Relaxed surfaces of AgMgInSe3 (C2221)

Miller indices refer to the conventional cell with roughly a = 6.1 Å, b = 17.9 Å, c = 6.1 Å. A slab's termination, or an adsorbate's site, needn't be the most stable one. Unless it was free, the lattice is the bulk crystal's, which may come from another functional.

A (130) slab (6 Ag, 6 In, 6 Mg and 18 Se atoms), relaxed in r2SCAN:
36
Lattice="6.0723 0 0 0 12.7923 0 0 0 25.1972" pbc="T T F"
Se 2.992 1.124 6.759
Se 3.101 9.474 7.179
Se 3.041 5.307 7.358
Ag 2.004 11.774 7.777
In 1.903 3.062 7.861
Mg 1.851 7.464 7.994
Ag 4.107 0.983 9.104
In 4.464 9.625 9.332
Mg 4.579 5.215 9.42
Se 5.965 11.754 9.377
Se 6.012 3.06 9.512
Se 5.897 7.407 9.476
Se 2.905 0.959 11.501
Se 3.041 5.085 11.513
Ag 1.53 7.266 11.524
Se 2.984 9.506 11.512
In 1.415 11.595 11.49
Mg 1.416 3.065 11.65
Mg 4.452 0.856 13.547
Se 5.942 2.962 13.696
In 4.452 5.119 13.708
Se 6.021 7.208 13.685
Ag 4.566 9.447 13.673
Se 0.005 11.629 13.684
Se 2.976 0.861 15.685
Se 2.861 9.306 15.721
Se 2.929 4.96 15.82
Mg 1.543 11.499 15.777
In 1.428 7.089 15.865
Ag 1.071 2.938 16.093
Mg 4.887 9.249 17.203
In 4.939 0.859 17.336
Ag 5.04 4.94 17.42
Se 0.005 11.407 17.839
Se 0.064 7.24 18.018
Se 6.028 2.798 18.438

A (130) slab (6 Ag, 6 In, 6 Mg and 18 Se atoms), relaxed in r2SCAN:
36
Lattice="6.0723 0 0 0 12.7923 0 0 0 25.1977" pbc="T T F"
Se 5.842 11.76 6.911
Se 0.217 7.639 7.1
Se 0.005 3.182 7.293
Mg 4.889 9.56 7.763
Ag 5.023 5.577 7.867
In 4.865 1.033 7.958
Ag 1.241 11.598 9.066
Mg 1.414 7.483 9.294
In 1.499 3.274 9.412
Se 2.982 9.579 9.447
Se 2.826 0.995 9.496
Se 2.965 5.39 9.486
Se 5.971 7.411 11.449
Mg 4.517 5.285 11.545
Se 6.003 11.642 11.459
Ag 4.494 1.057 11.605
Se 6.066 3.204 11.551
In 4.457 9.531 11.605
Se 3.03 5.153 13.646
Ag 1.458 7.3 13.592
In 1.421 11.618 13.593
Se 2.935 0.945 13.749
Mg 1.481 3.072 13.653
Se 2.967 9.507 13.739
Se 6.001 2.967 15.712
Se 5.862 7.361 15.701
In 4.535 5.083 15.785
Se 6.018 11.571 15.751
Mg 4.451 0.874 15.904
Ag 4.277 9.551 16.132
In 1.829 7.324 17.239
Ag 1.987 2.78 17.33
Mg 1.853 11.589 17.435
Se 3.041 5.175 17.905
Se 3.254 0.717 18.098
Se 2.805 9.389 18.287

A (101) slab (10 Ag, 10 In, 10 Mg and 30 Se atoms), relaxed in r2SCAN:
60
Lattice="8.6429 0 0 0 17.7237 0 0 0 23.1985" pbc="T T F"
Se 5.449 8.861 6.728
Se 1.035 14.601 6.791
Se 5.28 3.019 7.228
Se 1.103 2.97 7.294
Se 1.081 8.957 7.319
Se 5.404 14.745 7.342
Mg 3.113 13.673 7.75
In 7.455 7.867 7.825
Mg 7.649 13.582 7.769
Ag 7.479 1.892 7.932
Ag 3.432 7.801 7.882
In 3.221 1.787 7.985
Ag 5.365 9.964 9.088
Ag 1.002 15.68 9.131
Mg 1.019 4.388 9.407
Mg 5.376 4.37 9.396
Se 7.505 5.831 9.387
Se 3.292 11.771 9.436
Se 3.208 5.785 9.519
In 1.117 10.362 9.493
Se 7.523 11.71 9.497
In 5.399 16.18 9.502
Se 3.118 17.469 9.528
Se 7.611 17.535 9.503
Se 5.328 8.858 11.544
In 7.521 1.371 11.599
Ag 3.2 1.481 11.599
Se 0.964 2.961 11.601
Se 5.435 2.961 11.597
In 3.2 7.339 11.599
Ag 7.521 7.32 11.599
Mg 3.2 13.162 11.599
Mg 7.521 13.182 11.599
Se 1.05 14.605 11.583
Se 5.349 14.605 11.615
Se 1.071 8.858 11.654
Se 3.192 5.785 13.68
In 5.282 10.362 13.706
Se 7.519 11.71 13.702
In 1 16.18 13.696
Se 3.281 17.469 13.671
Se 7.431 17.535 13.695
Mg 1.023 4.37 13.803
Mg 5.381 4.388 13.791
Se 7.537 5.831 13.811
Se 3.107 11.771 13.762
Ag 1.034 9.964 14.11
Ag 5.397 15.68 14.068
In 3.178 1.787 15.214
Ag 7.563 1.892 15.266
Ag 2.968 7.801 15.316
In 7.588 7.867 15.373
Mg 7.393 13.582 15.43
Mg 3.286 13.673 15.449
Se 5.296 2.97 15.905
Se 5.319 8.957 15.88
Se 0.995 14.745 15.856
Se 1.119 3.019 15.97
Se 5.364 14.601 16.408
Se 0.95 8.861 16.47

A (021) slab (6 Ag, 6 In, 6 Mg and 18 Se atoms), relaxed in r2SCAN with the first 14 atoms held:
36
Lattice="6.1504 0 0 -3.0752 10.7427 0 0 0 28.9306" pbc="T T F"
Se 4.653 3.066 11.712
Ag 3.075 5.151 12.209
Se -1.524 7.31 12.57
Ag 3.075 9.47 12.93
Se 1.578 0.812 13.427
Mg 0 2.819 13.807
Se 1.497 4.862 14.332
In 0 6.963 14.648
Se 1.524 9.026 15.074
In 3.075 0.347 15.5
Se 4.572 2.449 15.816
Mg 3.075 4.491 16.342
Se -1.497 6.499 16.721
Ag 3.075 8.583 17.218
Se 5.042 3.849 7.231
Ag 3.172 2.521 8.08
Se -1.449 8.005 8.308
Ag 3.554 5.612 8.417
Mg -2.767 9.828 9.312
Se 1.429 1.367 9.406
In -0.099 3.538 9.552
Se 1.534 5.525 10.073
In -0.049 7.568 10.406
Se 1.415 9.72 10.847
Mg 3.087 1.084 11.37
Se 1.556 0.004 17.574
Ag -0.244 1.943 18.068
Se 1.523 4.079 18.363
Mg 0.047 6.185 18.795
Se 1.401 8.276 19.25
In -0.119 10.401 19.796
In 3.505 3.732 19.93
Se 4.697 1.561 20.376
Mg 3.445 8.018 20.693
Se -1.458 5.773 20.864
Se -1.677 9.995 21.711

A (031) slab (10 Ag, 10 In, 10 Mg and 30 Se atoms), relaxed in r2SCAN with the first 12 atoms held:
60
Lattice="6.1504 0 0 0 25.4162 0 0 0 23.0558" pbc="T T F"
Se 4.572 6.406 11.434
In 3.075 0.069 11.517
Se 4.599 2.176 11.528
In 3.075 4.283 11.539
Mg 3.075 8.511 11.547
Se 4.653 10.555 11.524
Se 4.627 14.884 11.528
Ag 3.075 17.073 11.456
Se 4.653 19.214 11.532
Mg 3.075 21.257 11.509
Ag 3.075 12.696 11.6
Se 4.572 23.363 11.621
Se 4.613 2.026 6.93
Se 4.615 23.25 6.929
Se 4.739 10.451 7.136
Se 4.855 6.078 7.155
Se 4.738 14.915 7.214
Se 4.764 19.057 7.313
Mg 3.491 4.17 7.81
Ag 3.615 12.635 7.826
In 3.492 25.4 7.808
Ag 3.628 8.232 7.892
In 3.509 21.152 7.9
Mg 3.496 16.902 7.993
Ag 5.98 2.162 9.184
Mg 0.015 6.39 9.248
In 6.099 10.536 9.235
Ag 5.843 23.304 9.319
Se 1.53 12.641 9.428
In 6.107 14.685 9.364
Se 1.428 16.922 9.37
Se 1.501 21.242 9.428
Se 1.506 25.382 9.402
Se 1.529 4.221 9.452
Se 1.529 8.437 9.523
Mg 0.055 19.042 9.515
Mg 0.055 10.727 13.541
Se 1.529 21.331 13.532
Se 1.529 0.131 13.604
Se 1.501 8.526 13.628
Se 1.53 17.128 13.628
Se 1.506 4.387 13.654
Ag 5.843 6.464 13.737
Se 1.428 12.846 13.686
In 6.107 15.083 13.692
In 6.099 19.232 13.82
Mg 0.015 23.379 13.808
Ag 5.98 2.191 13.871
Mg 3.496 12.866 15.063
Mg 3.491 0.182 15.245
In 3.492 4.369 15.248
In 3.509 8.617 15.155
Ag 3.615 17.133 15.23
Ag 3.628 21.536 15.163
Se 4.764 10.711 15.743
Se 4.738 14.853 15.842
Se 4.739 19.318 15.92
Se 4.855 23.691 15.901
Se 4.613 2.326 16.126
Se 4.615 6.518 16.127

A (021) slab (12 Ag, 12 In, 12 Mg and 36 Se atoms), relaxed in r2SCAN with the first 30 atoms held:
72
Lattice="11.1742 0 0 3.3853 11.8258 0 0 0 29.4274" pbc="T T F"
Ag 2.916 5.563 11.849
Ag 4.609 11.476 11.849
Se 4.565 3.477 12.209
Se 6.258 9.389 12.209
Ag 7.069 4.374 12.57
Ag 8.761 10.287 12.57
Se 8.638 2.283 13.066
Se 10.331 8.196 13.066
Mg 11.003 3.248 13.446
Mg 12.695 9.161 13.446
Se 1.38 1.246 13.972
Se 3.073 7.159 13.972
In 3.812 2.107 14.287
In 5.505 8.02 14.287
Se 5.377 0.075 14.714
Se 7.069 5.988 14.714
In 7.78 0.972 15.14
In 9.472 6.885 15.14
Se 11.081 4.867 15.456
Se 12.773 10.78 15.456
Mg 2.282 5.744 15.981
Mg 3.975 11.657 15.981
Se 3.778 3.675 16.361
Se 5.471 9.587 16.361
Ag 6.216 4.618 16.858
Ag 7.909 10.531 16.858
Se 7.865 2.532 17.218
Se 9.558 8.445 17.218
Ag 10.369 3.429 17.579
Ag 12.061 9.342 17.579
Se 12.04 4.718 7.076
Ag 3.221 4.449 7.774
Se 5.343 3.105 7.936
Se 7.053 8.977 7.97
Ag 5.992 11.08 8.665
Se 9.224 2.029 8.852
Se 10.874 7.939 8.886
In 11.484 3.327 9.038
Mg 7.498 3.837 8.961
Mg 9.154 9.784 9.115
Se 3.79 6.749 9.509
In 13.142 8.469 9.836
Se 1.915 1.283 9.858
In 4.401 2.013 10.046
In 6.099 7.835 10.099
Se 7.763 5.836 10.479
Se 9.454 11.823 10.526
Mg 8.498 0.8 10.943
Mg 10.155 6.608 11.01
Se 11.648 4.595 11.38
Se 13.366 10.504 11.364
Se 2.47 7.237 18.041
Se 0.703 1.311 18.078
Mg 4.825 8.108 18.417
Mg 3.054 2.386 18.484
Se 4.701 0.429 18.862
Se 6.445 6.18 18.981
In 7.191 1.15 19.334
In 8.906 7.093 19.374
Se 10.653 5.187 19.569
In 14.391 11.265 19.589
Se 11.925 10.801 19.904
Mg 7.314 10.352 20.265
In 1.911 6.095 20.389
Mg 5.567 4.341 20.49
Se 4.893 9.641 20.526
Se 3.13 3.789 20.591
Ag 9.02 3.804 20.773
Se 8.637 8.594 21.434
Se 7.039 2.553 21.508
Ag 11.147 8.571 21.639
Se 13.297 7.581 22.347

A (010) slab (8 Ag, 8 In, 8 Mg and 24 Se atoms), relaxed in r2SCAN:
48
Lattice="6.0723 0 0 0 12.3008 0 0 0 32.1237" pbc="T T F"
Se 3.653 2.269 7.319
Se 5.456 3.881 7.319
In 1.518 9.226 8.13
In 1.518 3.075 8.841
Ag 4.1 0.513 9.178
Ag 5.008 5.638 9.178
Se 0.061 7.745 10.092
Se 2.975 10.706 10.092
Se 0.15 1.503 10.391
Se 2.886 4.647 10.391
Mg 4.554 9.226 11.504
Mg 4.554 3.075 11.683
Mg 1.408 6.298 11.717
Mg 1.628 12.153 11.717
Se 3.109 7.708 13.039
Se 5.999 10.744 13.039
Se 3.102 1.482 13.083
Se 6.006 4.669 13.083
Ag 1.518 3.075 14.498
Ag 1.518 9.226 14.498
In 4.531 6.18 14.602
In 4.577 12.271 14.602
Se 0 1.522 16.062
Se 3.036 4.628 16.062
Se 0 7.694 16.062
Se 3.036 10.757 16.062
In 1.541 6.18 17.521
In 1.495 12.271 17.521
Ag 4.554 3.075 17.625
Ag 4.554 9.226 17.626
Se 2.97 1.482 19.041
Se 0.066 4.669 19.041
Se 2.963 7.708 19.084
Se 0.073 10.744 19.084
Mg 1.518 3.075 20.441
Mg 4.665 6.298 20.406
Mg 4.444 12.153 20.406
Mg 1.518 9.226 20.619
Se 5.922 1.503 21.733
Se 3.186 4.647 21.733
Se 6.011 7.745 22.031
Se 3.097 10.706 22.031
Ag 1.972 0.513 22.946
Ag 1.064 5.638 22.946
In 4.554 3.075 23.283
In 4.554 9.226 23.993
Se 2.42 2.269 24.805
Se 0.616 3.881 24.805

A (130) slab (10 Ag, 10 In, 10 Mg and 30 Se atoms), relaxed in r2SCAN with the first 24 atoms held:
60
Lattice="6.0723 0 0 0 12.7923 0 0 0 33.7185" pbc="T T F"
Mg 4.554 0.833 13.644
Se 6.002 2.97 13.591
In 4.554 5.127 13.675
Se 0 7.238 13.673
Ag 4.554 9.45 13.737
Se 0.07 11.584 13.681
Ag 1.518 2.828 15.721
Se 3.106 0.694 15.777
Se 3.036 5.04 15.784
In 1.518 7.151 15.783
Mg 1.518 11.445 15.814
Se 2.966 9.308 15.867
In 4.554 0.691 17.936
Se 0 2.802 17.934
Se 0.07 7.149 17.941
Mg 4.554 9.19 17.905
Se 6.002 11.326 17.851
Ag 4.554 5.014 17.997
Se 3.036 0.605 20.045
In 1.518 2.716 20.043
Se 3.106 9.05 20.038
Ag 1.518 11.185 19.982
Se 2.966 4.873 20.128
Mg 1.518 7.009 20.074
Se 3.109 1.122 6.784
Se 3.185 9.493 7.196
Se 3.126 5.324 7.336
In 1.994 3.074 7.831
Ag 2.079 11.789 7.802
Mg 1.936 7.477 7.992
Ag 4.159 0.988 9.163
In 4.549 9.636 9.35
Mg 4.662 5.223 9.4
Se 6.044 11.77 9.398
Se 0.025 3.067 9.471
Se 5.978 7.415 9.47
Se 3.12 5.101 11.493
Ag 1.602 7.275 11.52
Se 3.06 9.506 11.525
In 1.499 11.599 11.506
Se 3.002 0.952 11.572
Mg 1.517 3.062 11.59
Mg 4.553 4.781 22.129
Se 6.039 6.89 22.146
Ag 4.638 0.568 22.199
Se 0.084 2.742 22.226
In 4.535 9.035 22.212
Se 0.024 11.129 22.193
Se 2.942 0.428 24.248
Se 3.062 4.776 24.247
Mg 1.626 2.619 24.319
Se 3.008 8.865 24.32
In 1.513 10.998 24.369
Ag 1.123 6.854 24.556
Mg 4.972 0.366 25.727
In 5.03 4.768 25.887
Ag 5.116 8.846 25.917
Se 0.09 2.519 26.382
Se 0.149 11.142 26.522
Se 0.073 6.721 26.934

A (101) slab (16 Ag, 16 In, 16 Mg and 48 Se atoms), relaxed in r2SCAN with the first 26 atoms held:
96
Lattice="8.6429 0 0 0 17.7237 0 0 0 29.6801" pbc="T T F"
Se 1.059 14.707 11.677
Se 7.503 0 13.75
Se 3.152 5.845 13.682
Se 7.416 11.878 13.738
Se 3.162 0 13.77
Mg 1.011 4.404 13.76
Mg 5.333 4.458 13.76
Se 7.514 5.845 13.838
In 5.333 10.323 13.76
Ag 1.011 10.44 13.76
Se 3.25 11.878 13.781
Ag 5.333 16.146 13.76
In 1.011 16.263 13.76
Se 0.963 14.707 15.842
In 3.144 1.461 15.92
Ag 7.466 1.578 15.92
Se 1.062 3.016 15.942
Se 5.227 3.016 15.899
Ag 3.144 7.284 15.92
In 7.466 7.401 15.92
Se 0.974 8.862 15.93
Se 5.315 8.862 15.91
Mg 3.144 13.32 15.92
Mg 7.466 13.266 15.92
Se 5.325 14.707 15.998
Se 7.418 5.845 18.003
Se 5.429 8.99 6.772
Se 1.028 14.664 6.852
Se 5.278 3.087 7.244
Se 1.103 3.056 7.272
Se 1.063 9.061 7.293
Se 5.401 14.808 7.297
In 7.441 7.971 7.83
Mg 7.629 13.637 7.793
Mg 3.122 13.736 7.776
Ag 7.49 1.975 7.936
Ag 3.405 7.907 7.9
In 3.207 1.87 7.996
Ag 5.355 10.072 9.144
Ag 0.994 15.74 9.195
Mg 5.373 4.448 9.404
Mg 1.016 4.494 9.372
Se 7.497 5.918 9.369
In 5.4 16.277 9.433
Se 3.211 5.874 9.523
In 1.111 10.441 9.484
Se 3.28 11.859 9.494
Se 3.112 17.541 9.526
Se 7.619 17.615 9.509
Se 7.523 11.802 9.56
Se 5.348 14.723 11.541
In 7.532 1.464 11.595
Ag 3.18 1.568 11.569
Se 5.425 3.019 11.599
Se 0.959 3.056 11.555
Ag 7.501 7.32 11.643
In 3.173 7.416 11.616
Se 1.028 8.894 11.602
Se 5.33 8.888 11.573
Mg 3.222 13.284 11.646
Mg 7.509 13.323 11.639
Mg 5.256 4.422 18.034
Mg 0.968 4.461 18.042
Ag 0.976 16.182 18.037
Se 3.148 0.026 18.107
Se 7.449 0.032 18.078
Se 3.129 5.862 18.14
In 0.945 10.326 18.085
Ag 5.297 10.43 18.111
Se 3.053 11.881 18.081
Se 7.518 11.918 18.125
In 5.304 16.278 18.064
Se 0.954 2.94 20.12
In 7.366 1.579 20.196
Se 5.197 2.997 20.186
In 3.077 7.415 20.247
Se 5.365 8.679 20.154
Se 0.858 8.753 20.172
Se 5.266 14.736 20.158
Mg 3.104 13.31 20.276
Mg 7.461 13.356 20.308
Se 0.98 14.78 20.311
Ag 3.122 1.21 20.536
Ag 7.483 6.878 20.485
In 5.27 10.732 21.684
Ag 0.987 10.837 21.744
Ag 5.072 16.769 21.78
Mg 0.848 4.775 21.887
Mg 5.355 4.874 21.904
In 1.036 16.833 21.85
Se 7.415 0.2 22.387
Se 3.076 5.946 22.383
Se 3.199 11.948 22.436
Se 7.374 11.918 22.408
Se 7.449 5.802 22.828
Se 3.049 0.128 22.908
